Relaxed structures from a DFT study of the Si vacancy on Pd/Si-terminated Fe2P-type Pd2Si(0001)

They can include metastable forms and reference structures, such as a clean host or a free molecule. Learned potentials proposed many of the starting structures, and made any amorphous part.

A slab (Pd54Si26), relaxed in r2SCAN with the first 39 atoms held:
80
Lattice="9.7071 -5.6044 0 9.7071 5.6044 0 0 0 24" pbc="T T F"
Pd 10.98 -3.399 6.5
Pd 7.745 -2.206 6.5
Pd 14.216 -2.206 6.5
Si 0 0 6.5
Pd 3.925 0 6.5
Si 6.471 0 6.5
Pd 10.396 0 6.5
Si 12.943 0 6.5
Pd 16.867 0 6.5
Pd 7.745 2.206 6.5
Pd 14.216 2.206 6.5
Pd 10.98 3.399 6.5
Pd 8.851 -4.121 8.251
Si 6.471 -3.736 8.251
Si 3.236 -1.868 8.251
Si 9.707 -1.868 8.251
Pd 5.615 -1.483 8.251
Pd 12.086 -1.483 8.251
Pd 1.713 0 8.251
Pd 8.184 0 8.251
Pd 14.656 0 8.251
Pd 5.615 1.483 8.251
Pd 12.086 1.483 8.251
Si 3.236 1.868 8.251
Si 9.707 1.868 8.251
Si 6.471 3.736 8.251
Pd 8.851 4.121 8.251
Pd 10.98 -3.399 10.001
Pd 7.745 -2.206 10.001
Pd 14.216 -2.206 10.001
Si 0 0 10.001
Pd 3.925 0 10.001
Si 6.471 0 10.001
Pd 10.396 0 10.001
Si 12.943 0 10.001
Pd 16.867 0 10.001
Pd 7.745 2.206 10.001
Pd 14.216 2.206 10.001
Pd 10.98 3.399 10.001
Si 6.472 -3.736 11.714
Si 3.241 -1.851 11.703
Si 9.72 -1.882 11.703
Si 16.16 -1.873 11.703
Pd 12.085 -1.468 11.743
Pd 1.7 -0.011 11.743
Pd 5.63 1.476 11.743
Si 9.707 1.868 11.659
Pd 8.863 -4.125 11.788
Pd 5.612 -1.471 11.788
Pd 8.181 0.001 11.761
Pd 14.646 -0.009 11.787
Pd 12.087 1.48 11.761
Si 3.236 1.868 11.76
Pd 8.853 4.123 11.761
Pd 11.1 -3.453 13.513
Pd 14.113 -2.281 13.512
Pd 7.758 -2.144 13.488
Pd 10.434 -0.003 13.485
Pd 16.914 -0.042 13.489
Pd 3.911 0.131 13.514
Pd 7.723 2.173 13.485
Pd 14.156 2.186 13.489
Pd 10.963 3.432 13.485
Si 0.038 0.009 13.619
Si 6.444 0.028 13.619
Si 12.932 -0.039 13.619
Si 6.471 -3.736 14.801
Si 9.815 -1.913 14.894
Si 3.22 -1.753 14.893
Si 9.707 1.867 14.928
Si 6.379 3.666 14.895
Pd 8.82 -4.04 15.178
Pd 5.56 -1.55 15.179
Pd 8.308 -0.028 15.215
Pd 14.741 -0.013 15.179
Pd 12.049 1.602 15.215
Pd 8.765 4.027 15.215
Pd 12.083 -1.48 15.257
Pd 1.708 -0.007 15.259
Pd 5.622 1.484 15.258

A slab (Pd54Si26), relaxed in r2SCAN with the first 39 atoms held:
80
Lattice="9.7071 -5.6044 0 9.7071 5.6044 0 0 0 24" pbc="T T F"
Pd 10.98 -3.399 6.5
Pd 7.745 -2.206 6.5
Pd 14.216 -2.206 6.5
Si 0 0 6.5
Pd 3.925 0 6.5
Si 6.471 0 6.5
Pd 10.396 0 6.5
Si 12.943 0 6.5
Pd 16.867 0 6.5
Pd 7.745 2.206 6.5
Pd 14.216 2.206 6.5
Pd 10.98 3.399 6.5
Pd 8.851 -4.121 8.251
Si 6.471 -3.736 8.251
Si 3.236 -1.868 8.251
Si 9.707 -1.868 8.251
Pd 5.615 -1.483 8.251
Pd 12.086 -1.483 8.251
Pd 1.713 0 8.251
Pd 8.184 0 8.251
Pd 14.656 0 8.251
Pd 5.615 1.483 8.251
Pd 12.086 1.483 8.251
Si 3.236 1.868 8.251
Si 9.707 1.868 8.251
Si 6.471 3.736 8.251
Pd 8.851 4.121 8.251
Pd 10.98 -3.399 10.001
Pd 7.745 -2.206 10.001
Pd 14.216 -2.206 10.001
Si 0 0 10.001
Pd 3.925 0 10.001
Si 6.471 0 10.001
Pd 10.396 0 10.001
Si 12.943 0 10.001
Pd 16.867 0 10.001
Pd 7.745 2.206 10.001
Pd 14.216 2.206 10.001
Pd 10.98 3.399 10.001
Si 9.711 -1.877 11.73
Si 3.241 -1.837 11.686
Pd 5.631 1.455 11.706
Pd 12.075 1.503 11.742
Si 9.677 1.879 11.688
Si 16.185 1.86 11.73
Si 6.484 3.73 11.75
Pd 8.866 4.127 11.75
Pd 8.859 -4.134 11.801
Pd 5.609 -1.471 11.784
Pd 12.091 -1.472 11.771
Pd 1.7 -0.011 11.75
Pd 8.176 0.011 11.784
Pd 14.644 0.002 11.771
Si 3.235 1.854 11.75
Pd 14.262 -2.287 13.39
Pd 11.088 -3.46 13.505
Pd 7.723 -2.17 13.482
Pd 16.867 -0.121 13.503
Pd 10.44 0.023 13.484
Pd 3.943 0.146 13.525
Pd 14.175 2.178 13.485
Pd 7.609 2.263 13.524
Pd 10.954 3.445 13.475
Si 6.443 0.047 13.602
Si 12.916 0.047 13.571
Si 9.71 5.599 13.629
Si 9.784 -1.915 14.82
Si 16.18 1.776 14.822
Si 3.227 -1.759 14.881
Si 9.617 1.93 14.881
Pd 8.811 -4.052 15.171
Pd 5.568 -1.585 15.168
Pd 12.147 -1.484 15.197
Pd 14.627 -0.057 15.195
Pd 1.741 0.006 15.237
Pd 8.295 -0.01 15.166
Pd 11.997 1.638 15.207
Pd 8.83 4.1 15.236
Pd 5.696 1.347 15.451
Si 14.283 -2.33 15.752
